Relaxed point defects in NbMoFeCoSi2 (Pmn21)

Each is one defect in a periodic cell, named by the atoms that it adds and removes. Nearby atoms may have rearranged, and its site needn't be the most stable one. Unless it was free, the lattice is the bulk crystal's, which may come from another functional.

One Nb vacancy (Co8Fe8Mo8Nb7Si16, net moment 1.4 μB), relaxed in r2SCAN:
47
Lattice="0.0126 6.1936 -7.056 -0.0126 -6.1936 -7.056 -7.1193 6.1788 0" pbc="T T T"
Si -3.565 3.237 -13.279
Nb -1.776 1.36 -12.953
Mo -5.307 4.498 -11.848
Si -7.096 6.318 -11.474
Co -3.515 2.421 -11.039
Co 0.002 2.443 -11.043
Fe -1.75 0.692 -10.13
Fe -5.324 6.879 -10.126
Si -5.334 2.884 -9.769
Si -1.731 3.048 -9.738
Nb -0.033 -1.43 -9.367
Nb -3.646 4.764 -9.325
Mo -0.012 -4.47 -8.313
Mo -3.496 1.711 -8.323
Mo -0.029 1.716 -8.298
Mo -3.538 7.895 -8.336
Si -1.752 6.076 -8.157
Si -5.364 -0.153 -8.022
Si -1.78 -0.137 -7.913
Si -5.375 6.075 -7.922
Co -1.785 -2.427 -7.504
Co -5.345 3.763 -7.511
Co -1.738 3.824 -7.536
Co -5.335 9.981 -7.531
Fe -0.042 5.562 -6.66
Fe -3.613 -0.636 -6.585
Fe -3.511 5.557 -6.637
Fe -0.017 -0.637 -6.546
Si -0.007 -2.937 -6.198
Si -3.547 3.28 -6.235
Si -7.095 9.45 -6.207
Nb -5.309 1.373 -5.846
Nb -1.768 1.417 -5.818
Nb -5.368 7.577 -5.787
Mo -1.822 -1.648 -4.796
Mo -5.369 4.539 -4.8
Mo -1.754 4.472 -4.758
Si -3.529 6.323 -4.417
Si -3.458 0.201 -4.286
Si -0.129 0.157 -4.211
Co -3.639 2.472 -4.014
Co -7.087 8.626 -4.01
Fe -5.328 6.817 -3.109
Si -1.787 2.756 -2.771
Si -5.392 3.008 -2.665
Fe -7.084 4.75 -2.294
Nb -3.472 4.758 -2.312

One Mo vacancy (Co8Fe8Mo7Nb8Si16, net moment 0.5 μB), relaxed in r2SCAN:
47
Lattice="0.0126 6.1936 -7.056 -0.0126 -6.1936 -7.056 -7.1193 6.1788 0" pbc="T T T"
Si -3.535 3.21 -13.258
Nb -1.723 1.372 -12.845
Mo -5.305 4.504 -11.82
Si -6.975 6.346 -11.353
Co -3.559 2.392 -11.022
Co -0.011 2.445 -11.029
Fe -1.724 0.621 -10.142
Si -5.336 2.938 -9.74
Si -1.759 2.873 -9.706
Nb -0.018 -1.431 -9.315
Nb -3.5 4.743 -9.298
Mo -7.095 1.687 -8.287
Mo -3.617 1.681 -8.292
Mo -3.46 7.882 -8.289
Fe -7.106 7.956 -8.254
Si -5.329 6.181 -8.123
Si -1.791 -0.1 -7.957
Si -5.352 -0.176 -7.914
Si -1.726 6.033 -7.915
Co -1.765 -2.408 -7.496
Co -1.741 3.733 -7.495
Co -5.329 3.787 -7.502
Co -5.332 9.901 -7.49
Fe -7.064 5.549 -6.655
Fe -3.556 -0.683 -6.563
Fe -3.605 5.535 -6.615
Fe -7.097 11.704 -6.553
Si -7.115 3.259 -6.19
Si -3.542 3.254 -6.215
Si -7.101 9.418 -6.158
Nb -5.327 1.397 -5.832
Nb -1.814 1.371 -5.798
Nb -5.322 7.549 -5.844
Mo -1.817 -1.712 -4.775
Mo -1.748 4.498 -4.784
Mo -5.32 4.419 -4.725
Si -7.111 6.271 -4.428
Si -3.539 6.301 -4.387
Si -3.662 0.163 -4.285
Co -3.514 2.434 -3.995
Co -7.099 8.57 -3.965
Fe -1.766 0.626 -3.065
Fe -5.338 6.823 -3.065
Si -5.334 2.697 -2.682
Si -1.754 2.93 -2.681
Nb -7.061 4.725 -2.304
Nb -3.594 4.734 -2.292

One Fe vacancy (Co8Fe7Mo8Nb8Si16, net moment 1.7 μB), relaxed in r2SCAN:
47
Lattice="0.0126 6.1936 -7.056 -0.0126 -6.1936 -7.056 -7.1193 6.1788 0" pbc="T T T"
Si -3.556 3.258 -13.265
Nb -1.732 1.429 -12.89
Mo -5.373 4.471 -11.839
Si -7.108 6.319 -11.463
Co -3.548 2.417 -11.04
Co 0.005 2.428 -11.033
Fe -1.759 0.652 -10.096
Fe -5.325 6.831 -10.091
Si -5.332 2.899 -9.752
Si -1.772 2.96 -9.739
Nb -0.003 -1.426 -9.378
Nb -3.594 4.796 -9.332
Mo -0.012 -4.463 -8.29
Mo -3.506 1.672 -8.324
Mo 0 1.661 -8.304
Mo -3.596 7.874 -8.318
Si -5.342 -0.124 -7.943
Si -1.79 6.072 -7.937
Si -1.658 -0.199 -7.819
Si -5.471 5.983 -7.813
Co -1.826 -2.467 -7.541
Co -5.299 3.712 -7.546
Co -1.765 3.774 -7.508
Co -5.327 9.965 -7.51
Fe -3.553 -0.658 -6.609
Fe -3.59 5.532 -6.602
Fe 0.004 5.537 -6.608
Si -7.121 3.411 -6.282
Si -3.553 3.258 -6.216
Si -7.108 9.412 -6.227
Nb -5.387 1.423 -5.837
Nb -1.82 1.423 -5.785
Nb -5.29 7.609 -5.794
Mo -1.767 -1.704 -4.788
Mo -5.353 4.479 -4.795
Mo -1.738 4.482 -4.783
Si -7.113 6.275 -4.521
Si -3.591 0.106 -4.418
Si -3.516 6.311 -4.413
Co -3.574 2.414 -3.986
Co 0.001 2.405 -3.987
Fe -1.763 0.638 -3.096
Fe -5.343 6.825 -3.099
Si -5.349 2.948 -2.683
Si -1.792 2.913 -2.692
Nb -7.118 4.813 -2.318
Nb -3.52 4.799 -2.283

One Co vacancy (Co7Fe8Mo8Nb8Si16, net moment 0.4 μB), relaxed in r2SCAN:
47
Lattice="0.0126 6.1936 -7.056 -0.0126 -6.1936 -7.056 -7.1193 6.1788 0" pbc="T T T"
Si -3.567 3.246 -13.257
Nb -1.744 1.415 -12.838
Mo -5.353 4.464 -11.817
Si -7.101 6.343 -11.42
Co -3.522 2.404 -11.035
Fe -1.794 0.616 -10.106
Fe -5.281 6.802 -10.103
Si -1.661 2.894 -9.842
Si -5.326 2.913 -9.738
Nb -0.005 -1.411 -9.336
Nb -3.518 4.755 -9.334
Mo -0.016 -4.474 -8.31
Mo -3.504 1.712 -8.31
Mo 0.002 1.717 -8.307
Mo -3.605 7.906 -8.304
Si -1.804 -0.155 -7.921
Si -5.356 -0.096 -7.943
Si -5.333 6.031 -7.916
Si -1.782 6.098 -7.928
Co -1.806 -2.433 -7.504
Co -5.321 3.748 -7.506
Co -1.751 3.775 -7.512
Co -5.335 9.961 -7.513
Fe -3.611 -0.663 -6.602
Fe -0.016 -0.646 -6.607
Fe -3.541 5.529 -6.6
Fe 0.009 5.538 -6.585
Si -7.121 3.256 -6.218
Si -3.542 3.254 -6.209
Si -7.105 9.429 -6.197
Nb -5.368 1.403 -5.788
Nb -1.78 1.399 -5.815
Nb -5.33 7.584 -5.812
Mo -1.79 -1.69 -4.815
Mo -5.339 4.493 -4.82
Mo -1.751 4.477 -4.771
Si -3.556 0.1 -4.414
Si -7.112 6.292 -4.397
Si -3.543 6.292 -4.414
Co -3.607 2.413 -3.983
Co -0.001 2.408 -3.965
Fe -1.782 0.656 -3.073
Fe -5.313 6.84 -3.081
Si -5.464 2.886 -2.783
Si -1.805 2.927 -2.683
Nb -0.008 -1.394 -2.267
Nb -3.602 4.759 -2.284

One Si vacancy (Co8Fe8Mo8Nb8Si15, net moment 0.3 μB), relaxed in r2SCAN:
47
Lattice="0.0126 6.1936 -7.056 -0.0126 -6.1936 -7.056 -7.1193 6.1788 0" pbc="T T T"
Si -3.545 3.237 -13.258
Nb -1.728 1.389 -12.86
Mo -5.335 4.483 -11.818
Co -3.551 2.419 -11.038
Co -0.001 2.46 -11.049
Fe -1.459 0.599 -10.281
Fe -5.622 6.785 -10.287
Si -5.343 2.908 -9.735
Si -1.781 2.918 -9.734
Nb -0.004 -1.404 -9.419
Nb -3.557 4.783 -9.335
Mo -0.01 -4.489 -8.29
Mo -3.567 1.699 -8.312
Mo 0.001 1.738 -8.293
Mo -3.542 7.895 -8.297
Si -1.783 -0.116 -7.971
Si -5.349 6.068 -7.98
Si -5.374 -0.144 -7.925
Si -1.757 6.058 -7.925
Co -1.781 -2.417 -7.509
Co -5.345 3.763 -7.505
Co -1.765 3.773 -7.499
Co -5.331 9.952 -7.498
Fe -3.573 -0.664 -6.594
Fe -0.01 -0.632 -6.611
Fe -3.573 5.528 -6.592
Fe -0.002 5.577 -6.44
Si -0.006 -2.914 -6.2
Si -3.57 3.233 -6.204
Si -7.109 9.435 -6.164
Nb -5.408 1.379 -5.796
Nb -1.791 1.387 -5.813
Nb -5.319 7.571 -5.819
Mo -1.787 -1.698 -4.763
Mo -5.342 4.486 -4.762
Mo -1.777 4.493 -4.765
Si -3.602 0.136 -4.376
Si -7.112 6.322 -4.385
Si -3.498 6.336 -4.378
Co -3.581 2.41 -3.977
Co 0.003 2.419 -3.967
Fe -1.796 0.648 -3.072
Fe -5.293 6.834 -3.071
Si -5.347 2.903 -2.675
Si -1.785 2.913 -2.684
Nb -7.121 4.773 -2.305
Nb -3.56 4.787 -2.286
